Relaxed crystal structures

Sc6ReO12 (R-3), relaxed in r2SCANh:
{"group": "R-3", "cell": {"a": 9.231, "c": 8.683}, "sites": [["Sc", "18f", 0.0331, 0.2489, 0.6402], ["Re", "3a", 0, 0, 0], ["O", "18f", 0.0244, 0.1856, 0.8821], ["O", "18f", 0.0245, 0.2172, 0.3947]]}
